Relaxed structures from a DFT study of an O vacancy near the interface of amorphous Al2O3 on amorphous InGaZnO4

They can include metastable forms and reference structures, such as a clean host or a free molecule. Learned potentials proposed many of the starting structures, and made any amorphous part.

A reaction's end (Al52Ga20H2In20O157Zn20, charge +2), relaxed in r2SCAN:
271
Lattice="11 0 0 0 11 0 0 0 25.6374" pbc="T T T"
O 7.572 9.493 0.234
O 0.278 9.929 0.244
Ga 8.301 3.767 0.316
In 2.581 3.968 0.504
Zn 6.963 0.27 0.704
Zn 3.551 0.566 0.701
O 5.701 7.193 0.653
Ga 5.696 5.312 1.076
O 8.977 5.343 1.099
In 3.582 7.53 1.085
In 9.411 9.106 1.054
O 5.853 3.249 1.178
In 10.954 6.16 1.189
O 1.397 7.736 1.153
O 3.843 5.399 1.345
O 9.088 2.678 1.612
Zn 10.993 2.913 1.64
O 3.336 9.843 1.619
O 0.415 0.988 1.749
O 3.084 2.229 1.666
Zn 1.458 9.665 1.845
O 0.931 4.484 2.21
O 5.824 0.314 2.378
O 8.773 10.641 2.449
Ga 5.785 2.15 2.58
O 9.629 7.572 2.551
O 6.399 5.584 2.869
Zn 8.449 5.838 2.945
Ga 10.345 0.341 3.076
O 4.301 7.73 3.092
Ga 2.838 2.067 3.46
Zn 8.847 2.921 3.501
O 0.377 9.765 3.498
In 4.266 9.915 3.503
O 1.019 6.744 3.732
O 7.149 2.145 3.831
O 4.591 2.737 3.899
Zn 4.964 4.745 3.952
Ga 1.322 4.901 3.993
Ga 10.716 8.024 3.986
In 7.352 10.957 4.113
O 2.93 0.418 4.215
Zn 2.848 7.161 4.236
O 9.361 4.585 4.268
In 6.039 7.357 4.272
O 1.649 3.04 4.431
O 10.106 1.518 4.481
O 6.007 9.423 4.509
O 3.193 5.239 4.581
O 7.93 6.93 5.002
Zn 1.585 10.245 5.005
O 2.923 8.871 5.106
O 8.748 10.089 5.448
Ga 5.721 2.48 5.489
O 6.151 4.297 5.541
Zn 0.129 3.009 5.703
O 10.651 8.186 5.8
O 6.612 0.966 5.949
O 0.841 4.946 5.923
In 8.271 5.026 5.955
O 5.071 6.863 6.112
In 9.75 0.59 6.423
In 2.798 4.116 6.396
O 4.144 2.403 6.598
In 8.646 8.266 6.562
Zn 0.265 6.57 6.731
O 0.819 10.826 6.707
In 3.878 8.331 6.881
Zn 2.737 0.987 7.04
O 9.75 2.663 7.075
O 4.163 10.44 7.247
O 1.52 2.623 7.282
Zn 5.643 5.407 7.32
O 9.387 6.331 7.407
O 1.738 7.712 7.578
In 6.345 10.84 7.623
O 7.438 4.413 7.783
O 7.072 8.853 7.814
Ga 0.809 9.327 7.816
O 8.427 0.444 8.084
O 3.987 4.566 8.098
In 8.058 2.545 8.499
Ga 4.386 2.734 8.56
O 10.138 9.095 8.632
O 6.047 1.908 8.677
In 0.192 3.079 8.833
Zn 8.477 5.519 9.014
O 4.197 8.351 8.998
O 3.32 1.195 9.084
Ga 3.874 10.262 9.134
O 5.973 6.136 9.213
O 1.978 9.835 9.247
Zn 2.289 7.708 9.516
In 6.303 8.174 9.634
O 10.906 1.178 9.656
O 9.376 3.778 9.755
O 5.673 10.39 9.774
In 9.347 10.878 9.883
Zn 1.662 0.616 10.054
Ga 9.977 7.906 10.103
Ga 4.703 5.299 10.221
O 8.34 7.034 10.234
O 4.434 3.456 10.4
O 1.383 3.888 10.37
O 0.549 7.05 10.392
Zn 6.072 1.214 10.54
O 8.023 1.401 10.568
O 3.239 6.453 10.694
Ga 2.841 3.07 11.296
O 9.586 9.344 11.281
H 1.26 9.914 11.34
In 1.431 5.609 11.637
H 0.585 10.116 11.587
O 2.228 1.412 11.724
In 9.073 2.757 11.7
O 5.482 5.915 11.936
Zn 7.551 6.229 11.942
Ga 4.267 7.522 11.94
O 5.905 8.5 11.936
O 3.373 9.334 11.854
O 5.199 1.21 12.23
O 8.326 4.531 12.446
Zn 4.985 10.32 12.389
O 2.826 4.33 12.62
O 10.213 1.333 12.756
Ga 9.741 8.834 13.043
Ga 1.043 1.221 13.092
O 8.269 7.674 13.218
O 0.521 8.155 13.332
Ga 2.257 9.062 13.325
Zn 4.436 4.936 13.397
O 3.257 7.261 13.436
O 0.304 5.446 13.454
Ga 5.93 2.009 13.671
O 7.797 2.149 13.705
Ga 6.676 8.415 13.756
O 5.92 3.824 13.936
O 1.472 10.688 13.962
Al 7.767 4.045 14.062
O 6.249 10.174 14.056
O 1.047 2.612 14.251
Al 0.06 4.029 14.43
Al 0.569 6.84 14.532
O 9.52 9.914 14.498
In 9.294 1.033 14.763
O 9.396 3.75 14.918
O 7.468 5.558 15.027
O 3.08 9.158 15.068
O 5.738 7.589 15.207
O 4.16 5.665 15.343
Al 3.631 7.451 15.287
O 5.343 1.443 15.369
O 10.177 7.157 15.541
O 1.946 6.651 15.562
Al 1.951 10.365 15.714
Al 6.18 10.903 15.666
O 3.091 3.361 15.848
Al 5.851 5.691 15.842
Al 9.84 8.928 15.962
Al 1.429 2.491 16.089
O 0.712 4.278 16.08
Al 2.527 5.02 16.087
Al 8.614 6.45 16.091
O 7.836 0.264 16.208
O 2.239 0.965 16.291
O 8.212 8.239 16.341
O 10.537 1.862 16.373
Al 4.611 2.722 16.436
O 0.431 9.617 16.392
Al 9.685 3.445 16.762
O 5.749 4.083 16.77
O 5.511 9.721 16.78
Al 6.542 8.226 16.933
O 8.893 5.072 17.209
O 8.025 2.731 17.275
O 3.913 7.623 17.26
O 6.683 6.394 17.352
O 2.704 10.11 17.643
Al 7.251 4.264 17.671
Al 7.892 1.062 17.797
O 2.523 5.2 17.849
Al 4.176 9.265 17.845
O 4.289 1.891 17.937
O 1.52 2.562 18.051
Al 0.948 9.543 18.119
Al 2.622 1.014 18.158
Al 2.743 6.849 18.374
O 10.285 3.448 18.516
O 6.469 0.479 18.646
O 1.368 7.898 18.55
Al 10.901 1.76 18.738
Al 1.167 4.289 18.659
O 6.763 8.492 18.707
O 10.209 9.066 18.652
O 0.895 0.192 18.841
O 9.343 0.77 18.752
O 0.1 5.699 18.88
Al 9.446 5.011 19.25
Al 7.206 6.78 19.161
O 8.942 6.797 19.329
Al 10.696 7.397 19.299
O 7.462 4.706 19.357
Al 5.106 1.47 19.494
O 4.543 9.302 19.623
Al 9.475 10.274 19.705
Al 6.374 9.935 19.815
O 3.327 0.835 19.892
O 3.461 6.717 19.974
O 5.944 6.365 20.338
O 1.885 4.23 20.354
O 0.468 1.903 20.483
O 5.981 2.769 20.459
O 7.981 10.177 20.537
Al 0.991 0.177 20.755
Al 6.143 4.599 20.806
Al 4.848 7.736 20.766
O 2.05 9.721 20.846
O 5.555 0.315 20.888
O 9.779 4.682 20.971
O 0.114 7.435 21.019
Al 3.752 10.417 20.978
Al 2.954 5.457 21.092
O 10.442 10.388 21.121
Al 1.315 2.995 21.51
O 6.212 8.751 21.451
O 4.385 4.553 21.644
Al 6.596 1.633 21.836
Al 1.657 8.156 21.798
Al 0.068 5.761 21.857
O 3.623 8.271 22.013
O 1.845 6.276 22.189
Al 7.584 9.603 22.165
O 8.259 2.333 22.263
O 7.182 4.853 22.308
Al 8.855 4.182 22.41
O 2.708 2.446 22.513
O 1.021 0.453 22.559
O 0.473 3.991 22.662
O 3.87 10.922 22.781
Al 4.152 3.362 22.937
Al 10.607 10.243 22.905
O 6.977 0.093 23.021
O 9.061 9.076 23.012
O 5.612 2.385 23.142
O 9.79 5.931 23.119
Al 2.484 0.852 23.334
O 0.762 8.848 23.289
O 5.023 6.444 23.577
Al 4.149 7.918 23.645
Al 6.578 5.769 23.713
Al 9.284 7.46 23.785
Al 5.347 10.835 23.774
Al 8.71 1.728 23.888
O 10.005 0.541 24.202
O 9.318 3.543 24.209
O 7.58 7.172 24.2
O 5.367 9.125 24.259
Al 0.101 3.959 24.352
O 4.068 3.488 24.7
O 2.833 8.058 24.778
O 2.155 0.551 24.994
Al 5.721 2.651 25.034
Al 1.048 8.401 25.029
O 6.701 4.619 25.099
O 7.508 1.961 25.195
O 0.999 5.17 25.24
Al 6.566 8.232 25.212
O 5.202 0.82 25.259
O 10.271 7.671 25.251
O 0.591 2.596 25.355
Al 0.447 0.764 25.515

A reaction's end (Al52Ga20H2In20O157Zn20, charge +2), relaxed in r2SCAN:
271
Lattice="11 0 0 0 11 0 0 0 25.6374" pbc="T T T"
O 7.571 9.487 0.226
O 0.276 9.919 0.242
Ga 8.301 3.763 0.315
In 2.579 3.953 0.499
O 5.689 7.188 0.647
Zn 6.965 0.264 0.708
Zn 3.548 0.549 0.682
In 9.408 9.1 1.048
Ga 5.69 5.305 1.07
O 8.966 5.342 1.095
In 3.57 7.517 1.089
O 5.846 3.24 1.175
In 10.948 6.149 1.182
O 1.39 7.727 1.152
O 3.837 5.384 1.346
O 9.087 2.675 1.613
Zn 10.992 2.904 1.64
O 3.324 9.835 1.615
O 0.406 0.976 1.744
O 3.082 2.209 1.659
Zn 1.447 9.656 1.851
O 0.925 4.481 2.205
O 5.809 0.305 2.373
O 8.757 10.636 2.439
O 9.622 7.567 2.54
Ga 5.76 2.141 2.577
O 6.375 5.578 2.863
Zn 8.427 5.842 2.936
Ga 10.331 0.333 3.069
O 4.263 7.719 3.101
Ga 2.811 2.046 3.451
Zn 8.827 2.912 3.499
O 0.363 9.757 3.502
In 4.236 9.907 3.506
O 1 6.73 3.744
O 7.127 2.136 3.829
O 4.562 2.716 3.901
Zn 4.931 4.731 3.932
Ga 1.305 4.888 3.998
Ga 10.697 8.014 3.983
In 7.325 10.953 4.105
O 2.894 0.4 4.213
O 9.335 4.581 4.26
Zn 2.823 7.149 4.264
In 5.995 7.349 4.278
O 1.62 3.027 4.408
O 10.084 1.501 4.477
O 5.979 9.419 4.505
O 3.171 5.223 4.599
O 7.896 6.932 4.97
Zn 1.557 10.23 5.032
O 2.901 8.86 5.131
O 8.716 10.079 5.435
Ga 5.695 2.476 5.492
O 6.115 4.295 5.521
Zn 0.115 2.979 5.691
O 10.616 8.174 5.795
O 0.823 4.926 5.94
In 8.224 5.033 5.927
O 6.589 0.963 5.957
O 5.039 6.864 6.132
In 9.723 0.561 6.421
In 2.78 4.098 6.421
In 8.599 8.263 6.541
O 4.14 2.393 6.632
Zn 0.226 6.558 6.728
O 0.777 10.791 6.735
In 3.833 8.318 6.917
Zn 2.726 0.969 7.08
O 9.747 2.616 7.07
O 1.504 2.568 7.24
Zn 5.612 5.401 7.327
O 4.112 10.428 7.296
O 9.329 6.349 7.377
O 1.691 7.701 7.611
In 6.305 10.842 7.636
O 7.392 4.426 7.756
O 7.014 8.85 7.786
Ga 0.77 9.314 7.863
O 8.4 0.435 8.101
O 3.977 4.551 8.128
In 8.045 2.559 8.448
Ga 4.374 2.709 8.599
O 6.048 1.89 8.697
O 10.093 9.095 8.673
In 0.21 3.036 8.826
Zn 8.423 5.58 8.983
O 4.15 8.339 9.036
O 3.284 1.171 9.139
O 5.941 6.124 9.24
Ga 3.835 10.243 9.195
O 1.912 9.786 9.329
O 9.371 3.863 9.614
Zn 2.212 7.664 9.565
In 6.263 8.172 9.619
O 10.9 1.175 9.743
O 5.66 10.379 9.802
In 9.334 10.877 9.892
Zn 1.626 0.511 10.161
O 1.551 3.896 10.168
Ga 4.621 5.277 10.203
O 8.283 7.109 10.237
Ga 9.959 7.923 10.158
O 4.445 3.419 10.424
O 0.47 6.966 10.411
Zn 6.121 1.214 10.564
O 8.079 1.455 10.606
O 3.16 6.412 10.719
Ga 2.818 2.988 11.271
O 9.747 9.398 11.36
In 9.068 2.995 11.562
In 1.315 5.449 11.622
O 2.182 1.34 11.785
O 3.328 9.336 11.834
O 5.394 5.903 11.939
Zn 7.417 6.293 11.914
Ga 4.205 7.493 11.938
O 5.859 8.476 11.962
O 5.195 1.202 12.227
O 10.875 3.054 12.437
O 8.209 4.645 12.429
Zn 4.946 10.316 12.376
O 2.777 4.238 12.615
Ga 0.868 1.325 13.07
Ga 9.758 8.747 13.092
O 8.247 7.72 13.248
H 10.186 0.864 13.315
Ga 2.227 9.05 13.313
Zn 4.374 4.893 13.399
O 0.51 8.126 13.402
O 0.343 5.48 13.521
O 3.234 7.283 13.462
O 7.809 2.173 13.626
Ga 5.938 2.024 13.651
Ga 6.631 8.432 13.756
O 1.339 10.663 13.936
O 5.909 3.834 13.963
Al 7.77 4.06 14.036
O 6.276 10.202 14.044
Al 0.067 3.841 14.097
O 1.12 2.462 14.426
H 10.74 10.153 14.516
Al 0.567 6.811 14.631
O 9.795 9.859 14.663
In 9.243 1.26 14.939
O 9.431 3.628 14.89
O 7.511 5.553 15.03
O 3.142 9.214 15.028
O 5.745 7.592 15.207
O 4.167 5.675 15.338
Al 3.644 7.47 15.289
O 5.376 1.462 15.366
O 1.972 6.692 15.633
O 10.229 7.153 15.718
Al 2.021 10.418 15.656
Al 6.194 10.919 15.654
Al 5.869 5.676 15.818
O 3.125 3.39 15.883
O 0.675 4.249 16.058
Al 2.502 5.028 16.095
Al 8.605 6.477 16.118
O 7.855 0.276 16.208
Al 1.49 2.499 16.151
O 2.331 0.968 16.326
O 8.224 8.286 16.319
Al 4.65 2.746 16.437
Al 9.945 8.868 16.353
O 0.593 9.608 16.399
O 10.604 1.851 16.551
Al 9.898 3.573 16.723
O 5.801 4.092 16.77
O 5.55 9.732 16.769
Al 6.562 8.233 16.912
O 8.112 2.729 17.245
O 8.945 5.085 17.198
O 6.743 6.41 17.314
O 3.944 7.639 17.272
Al 7.328 4.239 17.637
O 2.815 10.142 17.713
Al 7.912 1.087 17.808
O 4.356 1.919 17.948
O 2.53 5.207 17.861
Al 4.258 9.264 17.874
O 1.593 2.567 18.079
Al 1.111 9.57 18.105
Al 2.703 1.033 18.172
Al 2.769 6.854 18.375
O 10.171 9.051 18.404
O 10.353 3.485 18.532
Al 10.915 1.753 18.642
O 1.396 7.923 18.582
O 6.5 0.475 18.65
O 9.356 0.752 18.747
Al 1.192 4.284 18.685
O 6.761 8.485 18.694
O 0.911 0.179 18.826
O 0.135 5.717 18.88
Al 7.223 6.768 19.138
Al 9.475 5.023 19.235
O 7.493 4.721 19.326
O 8.966 6.824 19.296
Al 10.726 7.395 19.266
Al 5.153 1.481 19.5
Al 9.5 10.236 19.631
O 4.584 9.303 19.652
Al 6.404 9.928 19.822
O 3.379 0.859 19.902
O 3.482 6.716 19.979
O 5.968 6.364 20.329
O 0.47 1.892 20.443
O 1.893 4.229 20.372
O 6.025 2.777 20.46
O 8.028 10.124 20.511
Al 0.997 0.177 20.719
Al 6.167 4.601 20.8
Al 4.871 7.732 20.782
O 2.086 9.735 20.829
O 5.604 0.321 20.894
O 9.783 4.708 20.958
O 0.121 7.462 20.991
O 10.485 10.301 21.046
Al 3.78 10.432 20.973
Al 2.967 5.455 21.097
Al 1.299 2.978 21.498
O 6.237 8.745 21.465
O 4.399 4.545 21.641
Al 6.623 1.641 21.841
Al 0.07 5.776 21.838
Al 1.676 8.165 21.782
O 3.631 8.263 22.017
O 1.839 6.281 22.174
Al 7.611 9.6 22.156
O 8.283 2.335 22.264
O 7.2 4.851 22.305
Al 8.882 4.189 22.409
O 1.008 0.449 22.523
O 2.697 2.441 22.509
O 0.447 3.973 22.65
O 3.881 10.927 22.77
Al 4.152 3.347 22.928
Al 10.619 10.224 22.865
O 7.005 0.089 23.019
O 9.084 9.071 22.999
O 5.618 2.376 23.137
O 9.797 5.937 23.106
Al 2.474 0.838 23.312
O 0.781 8.848 23.277
O 5.032 6.444 23.565
Al 4.152 7.914 23.65
Al 6.585 5.763 23.708
Al 9.286 7.456 23.783
Al 5.362 10.836 23.764
Al 8.72 1.722 23.889
O 10.016 0.531 24.182
O 9.321 3.545 24.217
O 7.583 7.17 24.199
Al 0.107 3.945 24.347
O 5.366 9.126 24.256
O 4.068 3.478 24.692
O 2.833 8.045 24.779
O 2.148 0.532 24.972
Al 5.722 2.645 25.031
Al 1.049 8.396 25.023
O 6.696 4.612 25.096
O 7.512 1.956 25.192
O 1.001 5.159 25.232
O 10.275 7.666 25.242
Al 6.561 8.227 25.209
O 5.206 0.813 25.253
O 0.595 2.584 25.353
Al 0.445 0.75 25.506

A reaction's end (Al52Ga20H2In20O157Zn20, charge +2), relaxed in r2SCAN:
271
Lattice="11 0 0 0 11 0 0 0 25.6374" pbc="T T T"
O 7.571 9.489 0.234
O 0.278 9.926 0.243
Ga 8.299 3.763 0.317
In 2.579 3.966 0.503
O 5.7 7.187 0.65
Zn 6.96 0.266 0.699
Zn 3.549 0.564 0.699
Ga 5.696 5.308 1.078
O 8.976 5.339 1.097
In 3.582 7.527 1.083
O 1.396 7.733 1.149
In 9.411 9.103 1.054
O 5.854 3.245 1.179
In 10.954 6.156 1.186
O 3.842 5.396 1.343
O 9.086 2.675 1.613
Zn 10.991 2.909 1.639
O 3.339 9.836 1.611
O 0.414 0.985 1.747
O 3.086 2.227 1.664
Zn 1.462 9.664 1.843
O 0.931 4.481 2.208
O 5.827 0.31 2.376
O 8.777 10.635 2.45
O 9.633 7.566 2.548
Ga 5.789 2.147 2.582
O 6.401 5.58 2.871
Zn 8.45 5.833 2.944
Ga 10.349 0.337 3.078
O 4.307 7.725 3.09
Ga 2.84 2.063 3.458
Zn 8.848 2.917 3.504
O 0.383 9.762 3.496
In 4.27 9.911 3.495
O 1.028 6.739 3.727
O 7.151 2.139 3.834
O 4.593 2.731 3.901
Zn 4.973 4.739 3.957
Ga 1.329 4.898 3.99
Ga 10.723 8.018 3.979
In 7.356 10.951 4.112
O 2.929 0.41 4.198
Zn 2.855 7.157 4.237
O 9.361 4.581 4.27
In 6.041 7.355 4.278
O 1.653 3.038 4.429
O 10.112 1.515 4.482
O 6.008 9.421 4.508
O 3.2 5.235 4.581
O 7.933 6.932 5.007
Zn 1.593 10.239 5.006
O 2.934 8.869 5.104
O 8.757 10.086 5.443
Ga 5.719 2.471 5.495
O 6.154 4.287 5.551
Zn 0.132 3.01 5.702
O 10.66 8.182 5.79
O 6.609 0.955 5.949
O 0.849 4.945 5.922
In 8.275 5.032 5.957
O 5.071 6.857 6.119
In 9.756 0.582 6.424
In 2.807 4.114 6.395
O 4.14 2.391 6.603
In 8.66 8.272 6.571
Zn 0.277 6.573 6.726
O 0.835 10.825 6.713
In 3.884 8.331 6.883
Zn 2.724 0.982 7.063
O 9.761 2.648 7.081
O 1.526 2.624 7.277
Zn 5.65 5.401 7.325
O 4.143 10.437 7.268
O 9.398 6.334 7.403
O 1.753 7.72 7.573
In 6.34 10.841 7.629
O 7.452 4.423 7.791
O 7.057 8.85 7.798
Ga 0.818 9.328 7.823
O 8.434 0.432 8.088
O 3.995 4.556 8.105
In 8.068 2.551 8.493
Ga 4.382 2.72 8.563
O 10.128 9.077 8.586
O 6.049 1.904 8.664
In 0.214 3.065 8.836
Zn 8.499 5.541 9.017
O 4.194 8.351 9.008
O 3.304 1.185 9.11
O 5.988 6.133 9.22
Ga 3.864 10.257 9.159
O 1.948 9.803 9.303
Zn 2.291 7.691 9.52
In 6.3 8.176 9.623
O 10.935 1.172 9.674
O 9.412 3.811 9.742
O 5.678 10.393 9.774
In 9.369 10.886 9.885
Zn 1.656 0.54 10.129
Ga 10.032 7.904 10.077
Ga 4.719 5.285 10.225
O 8.363 7.083 10.232
O 0.562 6.973 10.339
O 4.451 3.44 10.403
O 1.405 3.846 10.381
Zn 6.087 1.222 10.535
O 8.043 1.464 10.517
O 3.25 6.434 10.692
O 9.879 9.381 11.247
Ga 2.862 3.031 11.301
In 1.446 5.574 11.628
In 9.095 2.802 11.673
O 2.237 1.376 11.754
O 3.347 9.339 11.831
O 5.494 5.918 11.934
Zn 7.563 6.26 11.935
Ga 4.266 7.52 11.927
O 5.885 8.51 11.94
H 7.635 10.165 11.943
O 5.201 1.213 12.223
H 7.761 10.831 12.246
O 8.321 4.552 12.439
Zn 4.938 10.329 12.41
O 2.84 4.301 12.62
O 10.19 1.358 12.744
Ga 9.785 8.874 13.01
Ga 1.013 1.216 13.09
O 8.273 7.748 13.163
O 0.532 8.139 13.312
Ga 2.243 9.053 13.297
Zn 4.435 4.95 13.392
O 0.303 5.431 13.44
O 3.264 7.255 13.425
Ga 5.912 2.019 13.672
O 7.78 2.149 13.689
Ga 6.667 8.429 13.759
O 5.914 3.833 13.938
O 1.426 10.665 13.931
Al 7.758 4.05 14.05
O 6.167 10.164 14.088
O 1.037 2.605 14.249
Al 0.049 4.021 14.424
Al 0.56 6.829 14.515
O 9.518 9.932 14.477
In 9.274 1.052 14.763
O 9.384 3.74 14.908
O 7.467 5.571 15.011
O 3.059 9.156 15.047
O 5.735 7.589 15.207
O 4.154 5.667 15.341
Al 3.62 7.451 15.277
O 5.327 1.456 15.37
O 1.935 6.645 15.547
O 10.162 7.157 15.514
Al 1.926 10.357 15.691
Al 6.148 10.911 15.682
O 3.079 3.36 15.845
Al 5.848 5.696 15.834
Al 9.829 8.929 15.93
Al 1.42 2.486 16.085
O 0.696 4.274 16.075
Al 2.518 5.02 16.081
Al 8.605 6.454 16.091
O 7.816 0.267 16.199
O 2.224 0.955 16.273
O 8.206 8.247 16.329
O 10.527 1.86 16.369
Al 4.601 2.732 16.437
O 0.415 9.612 16.384
Al 9.683 3.448 16.758
O 5.745 4.09 16.768
O 5.497 9.719 16.794
Al 6.537 8.232 16.931
O 8.89 5.072 17.2
O 8.021 2.731 17.27
O 6.69 6.397 17.343
O 3.897 7.62 17.252
O 2.69 10.106 17.636
Al 7.249 4.264 17.666
Al 7.885 1.062 17.792
O 2.512 5.196 17.843
Al 4.159 9.258 17.847
O 4.279 1.889 17.932
O 1.514 2.556 18.042
Al 2.613 1.004 18.148
Al 0.935 9.539 18.112
Al 2.734 6.844 18.371
O 10.281 3.447 18.513
O 1.36 7.895 18.544
O 6.462 0.48 18.641
O 9.336 0.767 18.747
Al 10.894 1.756 18.735
Al 1.161 4.284 18.657
O 6.764 8.491 18.705
O 10.205 9.063 18.66
O 0.886 0.189 18.836
O 0.097 5.696 18.881
Al 7.204 6.779 19.159
Al 9.443 5.008 19.251
O 8.939 6.793 19.326
Al 10.692 7.396 19.299
O 7.46 4.704 19.352
Al 5.097 1.467 19.489
O 4.537 9.295 19.621
Al 9.469 10.274 19.704
Al 6.368 9.932 19.812
O 3.32 0.828 19.884
O 3.455 6.712 19.968
O 1.883 4.223 20.35
O 5.939 6.361 20.331
O 0.465 1.9 20.478
O 5.976 2.766 20.454
O 7.974 10.178 20.535
Al 0.987 0.174 20.751
Al 6.139 4.596 20.803
Al 4.843 7.732 20.763
O 2.045 9.717 20.843
O 5.548 0.312 20.883
O 9.775 4.678 20.97
O 0.11 7.431 21.02
Al 3.747 10.414 20.974
Al 2.95 5.452 21.089
O 10.435 10.39 21.121
O 6.208 8.746 21.447
Al 1.313 2.989 21.508
O 4.381 4.551 21.641
Al 6.591 1.629 21.833
Al 1.653 8.152 21.797
Al 0.064 5.757 21.856
O 3.619 8.266 22.01
O 1.841 6.271 22.186
Al 7.579 9.6 22.162
O 8.255 2.329 22.261
O 7.178 4.85 22.305
Al 8.851 4.179 22.409
O 2.706 2.443 22.51
O 1.019 0.453 22.555
O 0.47 3.986 22.66
O 3.866 10.917 22.778
Al 4.149 3.361 22.935
Al 10.604 10.242 22.904
O 6.97 0.089 23.016
O 9.057 9.073 23.009
O 5.61 2.383 23.139
O 9.786 5.927 23.117
Al 2.482 0.849 23.331
O 0.759 8.846 23.287
O 5.02 6.439 23.573
Al 4.147 7.913 23.642
Al 6.575 5.764 23.712
Al 9.282 7.457 23.783
Al 5.343 10.831 23.772
Al 8.708 1.726 23.886
O 10.003 0.538 24.2
O 9.316 3.54 24.207
O 7.577 7.168 24.198
Al 0.098 3.955 24.349
O 5.365 9.12 24.256
O 4.067 3.485 24.698
O 2.831 8.053 24.774
O 2.153 0.549 24.991
Al 5.72 2.648 25.032
Al 1.046 8.398 25.027
O 6.699 4.614 25.097
O 7.506 1.957 25.193
O 0.997 5.166 25.236
O 10.269 7.669 25.248
Al 6.565 8.228 25.211
O 5.199 0.817 25.256
O 0.587 2.593 25.354
Al 0.445 0.761 25.514
